Relaxed structures from a DFT study of these cases:
- butyltrihydroxysilane adsorbed on bare Mo(110)
- the reaction Si(nBu)(OH)3 → Si(nBu)(OH)2* + OH* (Si(nBu)(OH)3 = butyltrihydroxysilane) on bare Mo(110)
- the reaction Si(nBu)(OH)3 → C4H11O3Si* + H* (by O-H scission; Si(nBu)(OH)3 = butyltrihydroxysilane) on bare Mo(110)

They can include metastable forms and reference structures, such as a clean host or a free molecule. Learned potentials proposed many of the starting structures, and made any amorphous part.

A slab (C4H12Mo64O3Si), relaxed in r2SCAN+rVV10 with the first 32 atoms held:
84
Lattice="10.8912 0 0 -3.6304 10.2683 0 0 0 30" pbc="T T F"
Mo 0.908 1.284 6
Mo 3.63 1.284 6
Mo 6.353 1.284 6
Mo 9.076 1.284 6
Mo 0 3.851 6
Mo 2.723 3.851 6
Mo 5.446 3.851 6
Mo 8.168 3.851 6
Mo -0.908 6.418 6
Mo 1.815 6.418 6
Mo 4.538 6.418 6
Mo 7.261 6.418 6
Mo -1.815 8.985 6
Mo 0.908 8.985 6
Mo 3.63 8.985 6
Mo 6.353 8.985 6
Mo 0 0 8.223
Mo 2.723 0 8.223
Mo 5.446 0 8.223
Mo 8.168 0 8.223
Mo -0.908 2.567 8.223
Mo 1.815 2.567 8.223
Mo 4.538 2.567 8.223
Mo 7.261 2.567 8.223
Mo -1.815 5.134 8.223
Mo 0.908 5.134 8.223
Mo 3.63 5.134 8.223
Mo 6.353 5.134 8.223
Mo -2.723 7.701 8.223
Mo 0 7.701 8.223
Mo 2.723 7.701 8.223
Mo 5.446 7.701 8.223
Mo 3.63 1.282 10.449
Mo 6.354 1.284 10.449
Mo -0.908 6.419 10.449
Mo 7.265 6.415 10.45
Mo 0.918 8.978 10.45
Mo 3.628 8.988 10.45
Mo 0.908 1.284 10.456
Mo 9.075 1.281 10.453
Mo 2.727 3.847 10.453
Mo 8.169 3.847 10.45
Mo 0 3.851 10.453
Mo 5.436 3.861 10.455
Mo 1.828 6.413 10.458
Mo 4.524 6.423 10.461
Mo -1.816 8.985 10.455
Mo 6.353 8.981 10.457
Mo 0.001 0.009 12.598
Mo 5.447 0.016 12.572
Mo 8.185 0.027 12.58
Mo 1.803 2.542 12.583
Mo 4.532 2.554 12.575
Mo 7.26 2.572 12.592
Mo 9.982 2.565 12.602
Mo 0.873 5.109 12.555
Mo 6.361 5.137 12.574
Mo 9.074 5.132 12.596
Mo -2.714 7.699 12.594
Mo -0.007 7.69 12.575
Mo 5.473 7.725 12.556
Mo -0.902 10.261 12.593
Mo 3.641 5.115 12.663
Mo 2.708 7.726 12.653
O 2.886 7.696 14.909
O 3.412 5.161 14.962
H 3.079 4.259 15.098
H 3.488 8.416 15.146
H 5.634 6.631 15.405
H 0.554 5.971 15.462
H 8.064 6.935 15.773
Si 2.728 6.367 15.898
H 7.23 8.466 16.028
O 1.178 6.037 16.203
C 6.011 6.718 16.437
C 7.345 7.449 16.416
H 6.15 5.687 16.783
H 4.794 8.424 16.926
C 4.979 7.414 17.318
H 7.778 7.516 17.417
C 3.651 6.651 17.468
H 3.836 5.677 17.936
H 2.979 7.185 18.148
H 5.409 7.57 18.313

A slab (C4H12Mo64O3Si), relaxed in r2SCAN+rVV10 with the first 32 atoms held:
84
Lattice="10.8912 0 0 -3.6304 10.2683 0 0 0 30" pbc="T T F"
Mo 0.908 1.284 6
Mo 3.63 1.284 6
Mo 6.353 1.284 6
Mo 9.076 1.284 6
Mo 0 3.851 6
Mo 2.723 3.851 6
Mo 5.446 3.851 6
Mo 8.168 3.851 6
Mo -0.908 6.418 6
Mo 1.815 6.418 6
Mo 4.538 6.418 6
Mo 7.261 6.418 6
Mo -1.815 8.985 6
Mo 0.908 8.985 6
Mo 3.63 8.985 6
Mo 6.353 8.985 6
Mo 0 0 8.223
Mo 2.723 0 8.223
Mo 5.446 0 8.223
Mo 8.168 0 8.223
Mo -0.908 2.567 8.223
Mo 1.815 2.567 8.223
Mo 4.538 2.567 8.223
Mo 7.261 2.567 8.223
Mo -1.815 5.134 8.223
Mo 0.908 5.134 8.223
Mo 3.63 5.134 8.223
Mo 6.353 5.134 8.223
Mo -2.723 7.701 8.223
Mo 0 7.701 8.223
Mo 2.723 7.701 8.223
Mo 5.446 7.701 8.223
Mo 3.629 1.282 10.449
Mo 6.354 1.285 10.449
Mo -0.909 6.419 10.45
Mo 7.264 6.415 10.45
Mo 3.628 8.989 10.45
Mo 0.907 1.285 10.457
Mo 9.075 1.281 10.454
Mo 2.728 3.848 10.453
Mo 8.169 3.848 10.45
Mo 0 3.852 10.453
Mo 5.437 3.861 10.455
Mo 1.828 6.412 10.457
Mo 4.524 6.424 10.461
Mo -1.817 8.984 10.454
Mo 0.917 8.978 10.45
Mo 6.353 8.981 10.457
Mo 0.002 0.009 12.598
Mo 5.447 0.016 12.572
Mo 8.183 0.025 12.58
Mo 1.802 2.541 12.586
Mo 4.532 2.553 12.574
Mo 7.26 2.57 12.593
Mo 9.98 2.565 12.602
Mo 0.874 5.109 12.555
Mo 6.362 5.137 12.573
Mo 9.074 5.133 12.596
Mo -2.714 7.7 12.595
Mo -0.008 7.691 12.577
Mo 5.472 7.724 12.556
Mo -0.902 10.263 12.595
Mo 3.639 5.113 12.66
Mo 2.707 7.724 12.653
O 2.879 7.683 14.912
O 3.411 5.148 14.959
H 3.074 4.246 15.084
H 3.47 8.407 15.159
H 5.614 6.653 15.393
H 0.546 5.949 15.455
H 8.044 6.936 15.754
Si 2.72 6.35 15.896
H 7.222 8.464 16.062
O 1.17 6.012 16.197
C 5.994 6.713 16.427
C 7.332 7.435 16.418
H 6.127 5.673 16.747
H 4.78 8.41 16.949
C 4.966 7.394 17.325
H 7.772 7.468 17.418
C 3.639 6.629 17.468
H 3.824 5.653 17.93
H 2.966 7.159 18.151
H 5.402 7.534 18.319

A slab (C4H12Mo64O3Si), relaxed in r2SCAN+rVV10 with the first 32 atoms held:
84
Lattice="10.8912 0 0 -3.6304 10.2683 0 0 0 30" pbc="T T F"
Mo 0.908 1.284 6
Mo 3.63 1.284 6
Mo 6.353 1.284 6
Mo 9.076 1.284 6
Mo 0 3.851 6
Mo 2.723 3.851 6
Mo 5.446 3.851 6
Mo 8.168 3.851 6
Mo -0.908 6.418 6
Mo 1.815 6.418 6
Mo 4.538 6.418 6
Mo 7.261 6.418 6
Mo -1.815 8.985 6
Mo 0.908 8.985 6
Mo 3.63 8.985 6
Mo 6.353 8.985 6
Mo 0 0 8.223
Mo 2.723 0 8.223
Mo 5.446 0 8.223
Mo 8.168 0 8.223
Mo -0.908 2.567 8.223
Mo 1.815 2.567 8.223
Mo 4.538 2.567 8.223
Mo 7.261 2.567 8.223
Mo -1.815 5.134 8.223
Mo 0.908 5.134 8.223
Mo 3.63 5.134 8.223
Mo 6.353 5.134 8.223
Mo -2.723 7.701 8.223
Mo 0 7.701 8.223
Mo 2.723 7.701 8.223
Mo 5.446 7.701 8.223
Mo 0.897 1.275 10.445
Mo 6.347 1.291 10.447
Mo 9.075 1.282 10.448
Mo 5.442 3.866 10.449
Mo 4.546 6.428 10.436
Mo 0.904 8.99 10.438
Mo 3.632 8.987 10.447
Mo 3.625 1.295 10.455
Mo 0.005 3.845 10.463
Mo 2.723 3.845 10.482
Mo 8.169 3.852 10.453
Mo -0.904 6.409 10.451
Mo 1.814 6.411 10.455
Mo 7.262 6.411 10.462
Mo -1.818 8.985 10.456
Mo 6.356 8.985 10.46
Mo 2.742 7.745 12.529
Mo 8.178 0.002 12.585
Mo 1.776 2.505 12.645
Mo 7.282 2.574 12.563
Mo 9.975 2.564 12.581
Mo -1.786 5.134 12.599
Mo 3.638 5.099 12.643
Mo 6.342 5.146 12.601
Mo -2.718 7.695 12.591
Mo 0.006 7.71 12.59
Mo 5.438 7.696 12.587
Mo -0.909 10.234 12.56
Mo 1.81 10.261 12.565
Mo 7.235 10.251 12.588
Mo 4.567 2.55 12.666
Mo 0.878 5.205 12.654
O 2.191 5.187 14.431
O 4.562 2.331 14.87
Si 3.47 3.722 14.851
H 2.243 6.028 14.905
O 2.078 2.713 14.975
H 4.163 1.492 15.137
H 1.269 3.147 15.271
H 5.55 5.795 15.44
H 6.17 4.218 15.89
C 5.534 5.04 16.242
C 4.098 4.531 16.425
H 7.536 6.952 16.438
H 3.451 5.349 16.759
H 8.213 5.385 16.867
H 4.079 3.769 17.213
C 7.555 6.185 17.218
C 6.153 5.656 17.49
H 5.511 6.467 17.849
H 8.003 6.624 18.111
H 6.181 4.907 18.29

A slab (C4H12Mo64O3Si), relaxed in r2SCAN+rVV10 with the first 32 atoms held:
84
Lattice="10.8912 0 0 -3.6304 10.2683 0 0 0 30" pbc="T T F"
Mo 0.908 1.284 6
Mo 3.63 1.284 6
Mo 6.353 1.284 6
Mo 9.076 1.284 6
Mo 0 3.851 6
Mo 2.723 3.851 6
Mo 5.446 3.851 6
Mo 8.168 3.851 6
Mo -0.908 6.418 6
Mo 1.815 6.418 6
Mo 4.538 6.418 6
Mo 7.261 6.418 6
Mo -1.815 8.985 6
Mo 0.908 8.985 6
Mo 3.63 8.985 6
Mo 6.353 8.985 6
Mo 0 0 8.223
Mo 2.723 0 8.223
Mo 5.446 0 8.223
Mo 8.168 0 8.223
Mo -0.908 2.567 8.223
Mo 1.815 2.567 8.223
Mo 4.538 2.567 8.223
Mo 7.261 2.567 8.223
Mo -1.815 5.134 8.223
Mo 0.908 5.134 8.223
Mo 3.63 5.134 8.223
Mo 6.353 5.134 8.223
Mo -2.723 7.701 8.223
Mo 0 7.701 8.223
Mo 2.723 7.701 8.223
Mo 5.446 7.701 8.223
Mo 6.344 1.294 10.447
Mo 9.072 1.279 10.448
Mo 8.17 3.851 10.444
Mo -0.913 6.417 10.445
Mo 0.907 8.982 10.442
Mo 3.629 8.984 10.448
Mo 0.905 1.283 10.456
Mo 3.623 1.293 10.465
Mo 0.011 3.845 10.452
Mo 2.736 3.84 10.47
Mo 5.442 3.852 10.457
Mo 1.821 6.417 10.45
Mo 4.536 6.419 10.456
Mo 7.26 6.414 10.456
Mo -1.813 8.986 10.457
Mo 6.353 8.983 10.462
Mo 0.874 5.148 12.549
Mo 8.162 0.004 12.585
Mo 7.273 2.569 12.58
Mo 9.965 2.559 12.569
Mo -1.811 5.132 12.597
Mo 6.385 5.145 12.568
Mo 3.645 5.155 12.614
Mo -2.716 7.699 12.597
Mo -0.002 7.701 12.598
Mo 2.708 7.726 12.582
Mo 5.456 7.713 12.584
Mo -0.913 10.237 12.574
Mo 1.813 10.246 12.567
Mo 7.246 10.258 12.596
Mo 4.567 2.541 12.655
Mo 1.792 2.562 12.654
H 2.67 5.377 14.738
H 4.441 5.101 14.851
H 4.446 1.459 15.046
O 4.449 2.432 15.026
O 1.869 2.599 14.993
H 0.973 2.824 15.277
H 2.995 7.715 15.337
C 3.486 5.042 15.424
H 4.729 7.483 15.478
Si 3.204 3.254 15.747
C 3.794 7.464 16.055
C 3.559 6.052 16.575
H 3.991 9.514 16.712
H 2.627 6.02 17.15
C 3.838 8.523 17.142
O 3.095 2.991 17.346
H 4.359 5.77 17.266
H 2.867 2.12 17.676
H 2.905 8.541 17.71
H 4.654 8.331 17.844

A slab (C4H12Mo64O3Si), relaxed in r2SCAN+rVV10 with the first 32 atoms held:
84
Lattice="10.8912 0 0 -3.6304 10.2683 0 0 0 30" pbc="T T F"
Mo 0.908 1.284 6
Mo 3.63 1.284 6
Mo 6.353 1.284 6
Mo 9.076 1.284 6
Mo 0 3.851 6
Mo 2.723 3.851 6
Mo 5.446 3.851 6
Mo 8.168 3.851 6
Mo -0.908 6.418 6
Mo 1.815 6.418 6
Mo 4.538 6.418 6
Mo 7.261 6.418 6
Mo -1.815 8.985 6
Mo 0.908 8.985 6
Mo 3.63 8.985 6
Mo 6.353 8.985 6
Mo 0 0 8.223
Mo 2.723 0 8.223
Mo 5.446 0 8.223
Mo 8.168 0 8.223
Mo -0.908 2.567 8.223
Mo 1.815 2.567 8.223
Mo 4.538 2.567 8.223
Mo 7.261 2.567 8.223
Mo -1.815 5.134 8.223
Mo 0.908 5.134 8.223
Mo 3.63 5.134 8.223
Mo 6.353 5.134 8.223
Mo -2.723 7.701 8.223
Mo 0 7.701 8.223
Mo 2.723 7.701 8.223
Mo 5.446 7.701 8.223
Mo 0.911 1.283 10.45
Mo 9.072 1.289 10.449
Mo 2.723 3.851 10.449
Mo 4.543 6.411 10.449
Mo 6.353 8.989 10.44
Mo 3.632 1.286 10.455
Mo 6.354 1.278 10.452
Mo 5.454 3.845 10.459
Mo -0.004 3.855 10.457
Mo 8.163 3.854 10.461
Mo -0.905 6.414 10.461
Mo 1.812 6.416 10.46
Mo 7.258 6.417 10.454
Mo -1.812 8.987 10.451
Mo 0.908 8.983 10.457
Mo 3.631 8.983 10.454
Mo -2.709 7.752 12.549
Mo 2.735 0.001 12.594
Mo 10.88 0.01 12.59
Mo 7.268 2.529 12.622
Mo -0.89 2.559 12.574
Mo 1.82 2.573 12.592
Mo 4.518 2.56 12.574
Mo -1.798 5.118 12.605
Mo 0.902 5.143 12.59
Mo 3.653 5.129 12.589
Mo 6.336 5.186 12.622
Mo 0.002 7.711 12.607
Mo 2.728 7.694 12.596
Mo 5.455 7.71 12.593
Mo 1.796 10.245 12.588
Mo 4.547 10.24 12.573
O 7.45 5.098 14.699
O 7.225 2.58 14.93
H 7.381 6.04 14.938
H 6.664 1.808 15.103
H 9.813 2.983 15.313
H 4.783 4.145 15.537
H 1.292 2.382 15.71
H 1.115 4.137 15.75
Si 6.979 3.95 15.841
C -0.672 3.061 16.337
C 0.838 3.21 16.263
O 5.429 4.116 16.262
H -1.159 5.147 16.477
H 9.954 2.12 16.832
C -1.331 4.232 17.058
H 1.285 3.233 17.26
C 8.057 4.053 17.327
H 7.887 3.152 17.93
H 7.678 4.884 17.934
H -0.822 4.385 18.015

A slab (C4H12Mo64O3Si), relaxed in r2SCAN+rVV10 with the first 32 atoms held:
84
Lattice="10.8912 0 0 -3.6304 10.2683 0 0 0 30" pbc="T T F"
Mo 0.908 1.284 6
Mo 3.63 1.284 6
Mo 6.353 1.284 6
Mo 9.076 1.284 6
Mo 0 3.851 6
Mo 2.723 3.851 6
Mo 5.446 3.851 6
Mo 8.168 3.851 6
Mo -0.908 6.418 6
Mo 1.815 6.418 6
Mo 4.538 6.418 6
Mo 7.261 6.418 6
Mo -1.815 8.985 6
Mo 0.908 8.985 6
Mo 3.63 8.985 6
Mo 6.353 8.985 6
Mo 0 0 8.223
Mo 2.723 0 8.223
Mo 5.446 0 8.223
Mo 8.168 0 8.223
Mo -0.908 2.567 8.223
Mo 1.815 2.567 8.223
Mo 4.538 2.567 8.223
Mo 7.261 2.567 8.223
Mo -1.815 5.134 8.223
Mo 0.908 5.134 8.223
Mo 3.63 5.134 8.223
Mo 6.353 5.134 8.223
Mo -2.723 7.701 8.223
Mo 0 7.701 8.223
Mo 2.723 7.701 8.223
Mo 5.446 7.701 8.223
Mo 9.069 1.291 10.432
Mo 5.474 3.87 10.418
Mo 4.526 6.425 10.439
Mo -1.818 8.975 10.449
Mo 0.909 1.288 10.456
Mo 3.618 1.28 10.463
Mo 6.341 1.302 10.477
Mo 0.014 3.84 10.457
Mo 2.737 3.838 10.474
Mo 8.181 3.843 10.452
Mo -0.902 6.415 10.46
Mo 1.814 6.416 10.451
Mo 7.267 6.431 10.462
Mo 0.905 8.99 10.456
Mo 3.622 8.994 10.451
Mo 6.348 8.984 10.452
Mo 6.344 5.18 12.523
Mo 7.201 10.257 12.536
Mo 8.154 0.005 12.576
Mo 9.961 2.566 12.59
Mo -1.799 5.126 12.584
Mo 0.922 5.113 12.595
Mo 3.612 5.16 12.602
Mo -2.719 7.692 12.585
Mo -0.027 7.702 12.586
Mo 2.725 7.68 12.587
Mo 5.427 7.689 12.589
Mo -0.909 10.233 12.595
Mo 1.807 10.239 12.619
Mo 7.312 2.52 12.664
Mo 1.786 2.562 12.652
Mo 4.559 2.659 12.674
O 6.089 2.817 14.319
O 2.287 0.947 14.574
H 6.063 3.63 14.842
Si 3.869 1.636 14.85
H 2.112 10.199 14.852
H 1.693 0.627 15.266
H -0.102 8.924 15.356
C 4.955 0.27 15.574
H 2.196 7.963 15.567
H 3.174 3.462 15.922
H 0.212 6.53 16.049
O 3.645 2.651 16.14
C 0.612 9.297 16.109
H 5.568 0.742 16.352
C 1.572 8.164 16.452
C 0.853 6.888 16.86
H 0.017 9.562 16.992
H 1.56 6.091 17.1
H 2.26 8.491 17.239
H 0.222 7.05 17.738

A slab (C4H12Mo64O3Si), relaxed in r2SCAN+rVV10 with the first 32 atoms held:
84
Lattice="10.8912 0 0 -3.6304 10.2683 0 0 0 30" pbc="T T F"
Mo 0.908 1.284 6
Mo 3.63 1.284 6
Mo 6.353 1.284 6
Mo 9.076 1.284 6
Mo 0 3.851 6
Mo 2.723 3.851 6
Mo 5.446 3.851 6
Mo 8.168 3.851 6
Mo -0.908 6.418 6
Mo 1.815 6.418 6
Mo 4.538 6.418 6
Mo 7.261 6.418 6
Mo -1.815 8.985 6
Mo 0.908 8.985 6
Mo 3.63 8.985 6
Mo 6.353 8.985 6
Mo 0 0 8.223
Mo 2.723 0 8.223
Mo 5.446 0 8.223
Mo 8.168 0 8.223
Mo -0.908 2.567 8.223
Mo 1.815 2.567 8.223
Mo 4.538 2.567 8.223
Mo 7.261 2.567 8.223
Mo -1.815 5.134 8.223
Mo 0.908 5.134 8.223
Mo 3.63 5.134 8.223
Mo 6.353 5.134 8.223
Mo -2.723 7.701 8.223
Mo 0 7.701 8.223
Mo 2.723 7.701 8.223
Mo 5.446 7.701 8.223
Mo -0.003 3.849 10.442
Mo 5.465 3.858 10.438
Mo 8.18 3.88 10.415
Mo 4.544 6.412 10.449
Mo 7.26 6.422 10.449
Mo -1.817 8.967 10.436
Mo 0.917 1.283 10.462
Mo 3.64 1.278 10.476
Mo 6.354 1.269 10.461
Mo 9.07 1.294 10.456
Mo 2.729 3.838 10.466
Mo -0.905 6.423 10.457
Mo 1.816 6.414 10.452
Mo 0.897 8.973 10.452
Mo 3.629 8.991 10.453
Mo 6.346 8.991 10.453
Mo -0.891 2.564 12.591
Mo 1.735 2.619 12.623
Mo 7.208 2.56 12.604
Mo 0.933 5.12 12.592
Mo 3.636 5.134 12.585
Mo 6.342 5.122 12.6
Mo 9.072 5.117 12.564
Mo -2.718 7.708 12.585
Mo -0.02 7.722 12.588
Mo 2.712 7.681 12.576
Mo 5.454 7.669 12.574
Mo -0.88 10.24 12.625
Mo 1.879 10.191 12.645
Mo -3.621 10.262 12.557
Mo 4.553 2.589 12.651
Mo 4.602 10.245 12.692
O 3.064 1.672 14.004
O 5.52 0.4 14.847
Si 6.951 1.408 14.818
O 8.163 0.154 14.922
H 3.058 1.686 14.966
H 7.119 4.568 15.276
H 4.328 9.577 15.341
H 1.817 9.909 15.438
H -1.456 5.444 15.62
H 8.241 6.68 16.013
H 8.938 3.023 16.12
C 7.539 4.642 16.293
C 8.626 5.703 16.313
C 6.977 2.175 16.536
C 8.043 3.267 16.711
H 5.984 2.585 16.756
H 6.703 4.934 16.94
H 7.139 1.349 17.242
H -1.823 5.8 17.309
H 8.375 3.311 17.754

A slab (C4H12Mo64O3Si), relaxed in r2SCAN+rVV10 with the first 32 atoms held:
84
Lattice="10.8912 0 0 -3.6304 10.2683 0 0 0 30" pbc="T T F"
Mo 0.908 1.284 6
Mo 3.63 1.284 6
Mo 6.353 1.284 6
Mo 9.076 1.284 6
Mo 0 3.851 6
Mo 2.723 3.851 6
Mo 5.446 3.851 6
Mo 8.168 3.851 6
Mo -0.908 6.418 6
Mo 1.815 6.418 6
Mo 4.538 6.418 6
Mo 7.261 6.418 6
Mo -1.815 8.985 6
Mo 0.908 8.985 6
Mo 3.63 8.985 6
Mo 6.353 8.985 6
Mo 0 0 8.223
Mo 2.723 0 8.223
Mo 5.446 0 8.223
Mo 8.168 0 8.223
Mo -0.908 2.567 8.223
Mo 1.815 2.567 8.223
Mo 4.538 2.567 8.223
Mo 7.261 2.567 8.223
Mo -1.815 5.134 8.223
Mo 0.908 5.134 8.223
Mo 3.63 5.134 8.223
Mo 6.353 5.134 8.223
Mo -2.723 7.701 8.223
Mo 0 7.701 8.223
Mo 2.723 7.701 8.223
Mo 5.446 7.701 8.223
Mo 0.892 1.298 10.45
Mo 6.342 1.262 10.431
Mo -0.889 6.431 10.429
Mo 4.534 6.415 10.442
Mo 3.63 1.284 10.454
Mo 9.08 1.286 10.461
Mo 0 3.849 10.462
Mo 2.727 3.852 10.45
Mo 5.453 3.854 10.463
Mo 8.183 3.85 10.459
Mo 1.813 6.415 10.454
Mo 7.266 6.41 10.465
Mo -1.813 8.98 10.456
Mo 0.904 8.981 10.454
Mo 3.63 8.984 10.456
Mo 6.349 8.981 10.451
Mo 5.445 0.012 12.592
Mo 8.119 0.042 12.59
Mo 10.846 0.016 12.609
Mo 7.261 2.535 12.57
Mo 1.805 2.572 12.583
Mo 4.523 2.566 12.582
Mo -1.797 5.128 12.58
Mo 0.887 5.136 12.575
Mo 3.659 5.122 12.587
Mo 6.3 5.168 12.634
Mo -2.693 7.695 12.585
Mo 0 7.704 12.6
Mo 2.743 7.709 12.574
Mo 5.465 7.689 12.617
Mo -0.885 10.262 12.578
Mo -0.817 2.494 12.741
H 6.906 8.617 13.696
O 7.658 4.224 14.051
O 9.594 2.842 14.983
H -0.175 7.81 15.128
H 6.803 1.739 15.352
H 9.82 2.005 15.409
H -0.172 5.294 15.398
Si 8.134 3.546 15.475
H -2.314 6.552 15.577
H 1.364 7.211 15.778
O 7.132 2.385 16
C 0.298 7.307 15.991
C -0.361 5.965 16.251
C -1.861 6.105 16.474
C 8.316 4.792 16.818
H 0.174 7.99 16.836
H 7.288 4.998 17.14
H 0.099 5.482 17.121
H -2.031 6.824 17.282
H 8.799 4.31 17.677

A slab (C4H12Mo64O3Si), relaxed in r2SCAN+rVV10 with the first 32 atoms held:
84
Lattice="10.8912 0 0 -3.6304 10.2683 0 0 0 30" pbc="T T F"
Mo 0.908 1.284 6
Mo 3.63 1.284 6
Mo 6.353 1.284 6
Mo 9.076 1.284 6
Mo 0 3.851 6
Mo 2.723 3.851 6
Mo 5.446 3.851 6
Mo 8.168 3.851 6
Mo -0.908 6.418 6
Mo 1.815 6.418 6
Mo 4.538 6.418 6
Mo 7.261 6.418 6
Mo -1.815 8.985 6
Mo 0.908 8.985 6
Mo 3.63 8.985 6
Mo 6.353 8.985 6
Mo 0 0 8.223
Mo 2.723 0 8.223
Mo 5.446 0 8.223
Mo 8.168 0 8.223
Mo -0.908 2.567 8.223
Mo 1.815 2.567 8.223
Mo 4.538 2.567 8.223
Mo 7.261 2.567 8.223
Mo -1.815 5.134 8.223
Mo 0.908 5.134 8.223
Mo 3.63 5.134 8.223
Mo 6.353 5.134 8.223
Mo -2.723 7.701 8.223
Mo 0 7.701 8.223
Mo 2.723 7.701 8.223
Mo 5.446 7.701 8.223
Mo 0.912 1.283 10.441
Mo 2.729 3.845 10.448
Mo 5.462 3.853 10.449
Mo 8.175 3.863 10.439
Mo 1.812 6.42 10.449
Mo 4.539 6.421 10.448
Mo 0.905 8.971 10.444
Mo 6.346 8.988 10.45
Mo 3.646 1.283 10.456
Mo 6.351 1.281 10.478
Mo 9.068 1.281 10.459
Mo 0.005 3.851 10.452
Mo -0.908 6.419 10.46
Mo 7.256 6.416 10.46
Mo -1.815 8.983 10.458
Mo 3.623 8.989 10.461
Mo -0.87 2.599 12.534
Mo 0 0.008 12.589
Mo 1.822 2.562 12.58
Mo 0.909 5.144 12.594
Mo 6.362 5.126 12.607
Mo 9.075 5.122 12.587
Mo 3.63 5.162 12.552
Mo -0.012 7.666 12.586
Mo 2.721 7.69 12.584
Mo 5.432 7.727 12.588
Mo 8.158 7.701 12.592
Mo 1.775 10.204 12.644
Mo -0.94 10.253 12.55
Mo 4.535 2.593 12.661
Mo 7.225 2.568 12.651
Mo 4.609 10.264 12.652
O 7.73 1.219 14.424
O 5.502 0.24 14.924
Si 5.966 1.899 14.859
O 4.261 2.447 14.896
H 8.489 1.504 14.951
H 4.604 0.098 15.247
H 6.226 4.967 15.152
H 4.128 3.326 15.272
H 8.304 6.292 15.708
H 8.23 3.728 15.873
H 6.832 7.212 16.012
C 6.59 5.062 16.195
C 7.404 6.337 16.33
C 6.54 2.526 16.542
C 7.377 3.811 16.562
H 5.684 5.124 16.812
H 7.11 1.702 16.989
H 5.657 2.658 17.178
H 7.719 6.491 17.366
H 7.807 3.951 17.56
